Relaxed structures: Fm-3m CoSi2(111) on R-3m Bi(0001)

13 cells of CoSi2(111) on 9 of Bi(0001), with [4-1-3] along [1-210]; the film is strained by +0.3% and +0.3% in the plane and −0.1% along its normal. The learned potential PET-MAD placed the film on the substrate, for up to three pairs of terminations. DFT then relaxed up to 6 Å on each side of the interface, with the rest of the substrate held and the rest of the film rigid, and the same atoms of each slab alone.

The interface (54 Bi, 52 Co and 104 Si atoms), relaxed in r2SCAN+rVV10:
210
Lattice="13.5711 0 0 -6.7855 11.7529 0 0 0 35.84" pbc="T T F"
Bi -0.006 2.616 6.642
Bi 4.518 2.616 6.642
Bi 9.041 2.616 6.642
Bi -2.268 6.534 6.642
Bi 2.256 6.534 6.642
Bi 6.78 6.534 6.642
Bi -4.53 10.451 6.642
Bi -0.006 10.451 6.642
Bi 4.518 10.451 6.642
Bi 4.516 0.007 8.243
Bi 9.04 0.007 8.243
Bi 13.564 0.007 8.243
Bi 2.254 3.925 8.243
Bi 6.778 3.925 8.243
Bi 11.302 3.925 8.243
Bi -0.007 7.842 8.243
Bi 4.516 7.842 8.243
Bi 9.04 7.842 8.243
Bi 2.259 1.305 10.789
Bi 6.783 1.305 10.789
Bi 11.306 1.305 10.789
Bi -0.003 5.223 10.789
Bi 4.521 5.223 10.789
Bi 9.044 5.223 10.789
Bi -2.265 9.14 10.789
Bi 2.259 9.14 10.789
Bi 6.783 9.14 10.789
Bi -0.016 2.601 12.394
Bi 4.507 2.616 12.394
Bi 9.031 2.628 12.398
Bi -2.253 6.533 12.399
Bi 2.273 6.527 12.445
Bi -4.525 10.439 12.398
Bi 4.502 10.437 12.449
Bi -0.001 10.45 12.395
Bi 6.774 6.548 12.453
Bi 4.529 7.817 14.64
Bi 11.294 3.922 14.687
Bi 6.734 3.953 14.716
Bi 0.067 7.874 14.736
Bi 6.771 11.662 14.709
Bi 2.392 3.84 14.842
Bi -4.529 7.981 14.849
Bi 4.52 0.005 14.876
Bi 2.123 11.687 14.867
Bi 11.3 1.286 16.242
Bi 0.021 5.216 16.236
Bi 9.021 5.249 16.259
Bi 2.195 1.141 16.512
Bi 6.665 1.435 16.529
Bi 4.516 5.262 16.509
Bi 2.311 9.131 16.521
Bi 6.733 9.11 16.508
Bi -2.106 9.173 16.517
Si 5.598 3.595 18.839
Si 0.419 8.965 18.839
Si -5.9 10.767 18.841
Si -2.227 11.694 18.784
Si 8.295 0.831 18.855
Si 11.881 1.75 18.888
Si 1.927 2.726 18.869
Si 9.26 4.448 18.887
Si -0.66 5.367 18.886
Si 2.981 6.293 18.879
Si 6.64 7.147 18.872
Si -3.316 8.012 18.864
Si 4.072 9.885 18.876
Co 2.484 0.54 19.322
Co 6.127 1.444 19.31
Co -1.698 9.589 19.309
Co 9.783 2.349 19.481
Co -0.131 3.257 19.482
Co 3.512 4.17 19.46
Co 7.157 5.05 19.479
Co -2.745 5.965 19.478
Co 0.909 6.896 19.483
Co 4.568 7.779 19.479
Co 8.218 8.666 19.457
Co 1.969 10.494 19.456
Co 5.631 11.384 19.48
Si 10.337 0.238 20.227
Si 0.412 1.147 20.202
Si 4.043 2.052 20.166
Si 7.686 2.936 20.198
Si -2.22 3.855 20.211
Si 1.423 4.791 20.229
Si 5.073 5.671 20.246
Si 8.722 6.545 20.229
Si -1.189 7.49 20.197
Si 2.488 8.395 20.244
Si 6.143 9.27 20.246
Si -3.783 10.182 20.167
Si -0.131 11.094 20.16
Si 2.487 0.533 21.681
Si 6.127 1.439 21.677
Si 3.518 4.155 21.747
Si 8.224 8.667 21.746
Si -1.696 9.586 21.676
Si 1.961 10.489 21.745
Si 9.785 2.345 21.759
Si -0.127 3.25 21.759
Si 7.167 5.05 21.759
Si -2.742 5.963 21.758
Si 0.912 6.878 21.762
Si 4.568 7.771 21.762
Si 5.623 11.382 21.76
Co -0.146 11.091 22.449
Co 10.315 0.236 22.499
Co 0.413 1.137 22.481
Co 4.044 2.034 22.452
Co 7.68 2.931 22.478
Co -2.221 3.853 22.494
Co 1.431 4.766 22.501
Co 5.078 5.66 22.508
Co 8.735 6.557 22.499
Co -1.186 7.491 22.477
Co 2.477 8.387 22.507
Co 6.14 9.273 22.507
Co -3.777 10.185 22.451
Si 8.21 0.833 23.235
Si 11.885 1.744 23.243
Si 1.962 2.65 23.238
Si 5.596 3.542 23.241
Si 9.251 4.443 23.244
Si -0.665 5.373 23.244
Si 2.991 6.272 23.249
Si 6.65 7.163 23.247
Si -3.272 8.079 23.237
Si 0.379 8.991 23.239
Si 4.048 9.885 23.246
Si -5.86 10.784 23.24
Si -2.224 11.69 23.231
Si 10.289 0.226 24.781
Si 0.372 1.13 24.781
Si 4.025 2.034 24.781
Si 7.679 2.938 24.781
Si 11.333 3.842 24.781
Si 1.416 4.746 24.781
Si 5.069 5.65 24.781
Si 8.723 6.554 24.781
Si -1.194 7.458 24.781
Si 2.459 8.362 24.781
Si 6.113 9.266 24.781
Si -3.804 10.17 24.781
Si -0.15 11.075 24.781
Co 8.2 0.826 25.542
Co 11.854 1.73 25.542
Co 1.937 2.634 25.542
Co 5.59 3.538 25.542
Co 9.244 4.442 25.542
Co -0.673 5.346 25.542
Co 2.98 6.25 25.542
Co 6.634 7.154 25.542
Co -3.283 8.058 25.542
Co 0.371 8.962 25.542
Co 4.024 9.866 25.542
Co -5.893 10.77 25.542
Co -2.239 11.674 25.542
Si 2.459 0.528 26.31
Si 6.112 1.432 26.31
Si 9.766 2.336 26.31
Si -0.151 3.24 26.31
Si 3.503 4.144 26.31
Si 7.157 5.048 26.31
Si -2.761 5.952 26.31
Si 0.893 6.856 26.31
Si 4.547 7.76 26.31
Si 8.2 8.664 26.31
Si -1.717 9.568 26.31
Si 1.937 10.472 26.31
Si 5.591 11.376 26.31
Si 8.201 0.828 27.84
Si 11.854 1.732 27.84
Si 1.937 2.636 27.84
Si 5.591 3.54 27.84
Si 9.244 4.444 27.84
Si -0.673 5.348 27.84
Si 2.981 6.252 27.84
Si 6.635 7.156 27.84
Si -3.283 8.06 27.84
Si 0.371 8.964 27.84
Si 4.025 9.868 27.84
Si -5.892 10.772 27.84
Si -2.239 11.677 27.84
Co 2.46 0.526 28.608
Co 6.114 1.43 28.608
Co 9.768 2.334 28.608
Co -0.15 3.238 28.608
Co 3.504 4.142 28.608
Co 7.158 5.046 28.608
Co -2.76 5.95 28.608
Co 0.894 6.854 28.608
Co 4.548 7.758 28.608
Co 8.202 8.662 28.608
Co -1.716 9.566 28.608
Co 1.938 10.471 28.608
Co 5.592 11.375 28.608
Si 10.286 0.225 29.223
Si 0.369 1.129 29.223
Si 4.023 2.033 29.223
Si 7.676 2.937 29.223
Si 11.33 3.841 29.223
Si 1.413 4.745 29.223
Si 5.067 5.649 29.223
Si 8.72 6.553 29.223
Si -1.197 7.457 29.223
Si 2.457 8.361 29.223
Si 6.111 9.265 29.223
Si -3.807 10.169 29.223
Si -0.153 11.073 29.223

The strained slab of Fm-3m CoSi2(111) alone (52 Co and 104 Si atoms), relaxed in r2SCAN+rVV10:
156
Lattice="13.5711 0 0 -6.7855 11.7529 0 0 0 24" pbc="T T F"
Si 8.239 0.854 6.795
Si 11.893 1.758 6.796
Si 1.976 2.662 6.796
Si 5.63 3.566 6.795
Si 9.283 4.47 6.796
Si -0.634 5.374 6.796
Si 3.02 6.278 6.796
Si 6.674 7.182 6.795
Si -3.244 8.086 6.796
Si 0.41 8.991 6.796
Si 4.064 9.895 6.795
Si -5.854 10.799 6.795
Si -2.2 11.703 6.795
Co 2.499 0.556 7.438
Co 6.153 1.46 7.438
Co 9.807 2.364 7.438
Co -0.11 3.268 7.438
Co 3.543 4.172 7.438
Co 7.197 5.077 7.438
Co -2.72 5.981 7.438
Co 0.934 6.885 7.438
Co 4.587 7.789 7.438
Co 8.241 8.693 7.438
Co -1.676 9.597 7.438
Co 1.977 10.501 7.438
Co 5.631 11.405 7.438
Si 10.328 0.254 8.183
Si 0.411 1.158 8.183
Si 4.064 2.062 8.183
Si 7.718 2.966 8.183
Si -2.199 3.87 8.183
Si 1.455 4.774 8.183
Si 5.108 5.678 8.183
Si 8.762 6.583 8.183
Si -1.155 7.487 8.183
Si 2.499 8.391 8.183
Si 6.152 9.295 8.183
Si -3.765 10.199 8.183
Si -0.111 11.103 8.183
Si 2.499 0.547 9.718
Si 6.153 1.452 9.718
Si 9.806 2.356 9.718
Si -0.111 3.26 9.718
Si 3.543 4.164 9.718
Si 7.197 5.068 9.718
Si -2.721 5.972 9.718
Si 0.933 6.876 9.718
Si 4.587 7.78 9.718
Si 8.241 8.684 9.718
Si -1.677 9.588 9.718
Si 1.977 10.492 9.718
Si 5.631 11.396 9.718
Co 10.327 0.247 10.483
Co 0.409 1.151 10.483
Co 4.063 2.055 10.483
Co 7.717 2.959 10.483
Co -2.2 3.863 10.483
Co 1.453 4.767 10.483
Co 5.107 5.671 10.483
Co 8.761 6.575 10.483
Co -1.157 7.48 10.483
Co 2.497 8.384 10.483
Co 6.151 9.288 10.483
Co -3.766 10.192 10.483
Co -0.113 11.096 10.483
Si 8.238 0.851 11.217
Si 11.892 1.755 11.217
Si 1.974 2.659 11.217
Si 5.628 3.563 11.217
Si 9.282 4.467 11.217
Si -0.635 5.371 11.217
Si 3.018 6.275 11.217
Si 6.672 7.179 11.217
Si -3.245 8.084 11.217
Si 0.409 8.988 11.217
Si 4.062 9.892 11.217
Si -5.855 10.796 11.217
Si -2.201 11.7 11.217
Si 10.315 0.232 12.767
Si 0.397 1.136 12.767
Si 4.051 2.04 12.767
Si 7.705 2.944 12.767
Si -2.213 3.848 12.767
Si 1.441 4.753 12.767
Si 5.095 5.657 12.767
Si 8.749 6.561 12.767
Si -1.169 7.465 12.767
Si 2.485 8.369 12.767
Si 6.139 9.273 12.767
Si -3.779 10.177 12.767
Si -0.125 11.081 12.767
Co 8.226 0.832 13.528
Co 11.879 1.736 13.528
Co 1.962 2.64 13.528
Co 5.616 3.544 13.528
Co 9.27 4.448 13.528
Co -0.648 5.352 13.528
Co 3.006 6.256 13.528
Co 6.66 7.16 13.528
Co -3.258 8.065 13.528
Co 0.396 8.969 13.528
Co 4.05 9.873 13.528
Co -5.867 10.777 13.528
Co -2.214 11.681 13.528
Si 2.484 0.534 14.296
Si 6.138 1.438 14.296
Si 9.792 2.342 14.296
Si -0.125 3.246 14.296
Si 3.528 4.15 14.296
Si 7.182 5.054 14.296
Si -2.735 5.959 14.296
Si 0.918 6.862 14.296
Si 4.572 7.767 14.296
Si 8.226 8.671 14.296
Si -1.691 9.575 14.296
Si 1.962 10.479 14.296
Si 5.616 11.383 14.296
Si 8.226 0.834 15.826
Si 11.88 1.738 15.826
Si 1.963 2.642 15.826
Si 5.616 3.546 15.826
Si 9.27 4.45 15.826
Si -0.647 5.354 15.826
Si 3.007 6.259 15.826
Si 6.66 7.163 15.826
Si -3.257 8.067 15.826
Si 0.397 8.971 15.826
Si 4.051 9.875 15.826
Si -5.867 10.779 15.826
Si -2.213 11.683 15.826
Co 2.486 0.532 16.595
Co 6.139 1.436 16.595
Co 9.793 2.341 16.595
Co -0.124 3.245 16.595
Co 3.53 4.149 16.595
Co 7.183 5.053 16.595
Co -2.734 5.957 16.595
Co 0.92 6.861 16.595
Co 4.574 7.765 16.595
Co 8.227 8.669 16.595
Co -1.69 9.573 16.595
Co 1.964 10.477 16.595
Co 5.617 11.381 16.595
Si 10.312 0.231 17.209
Si 0.395 1.135 17.209
Si 4.048 2.039 17.209
Si 7.702 2.943 17.209
Si -2.215 3.847 17.209
Si 1.439 4.751 17.209
Si 5.092 5.655 17.209
Si 8.746 6.559 17.209
Si -1.171 7.463 17.209
Si 2.482 8.368 17.209
Si 6.136 9.272 17.209
Si -3.781 10.176 17.209
Si -0.127 11.08 17.209
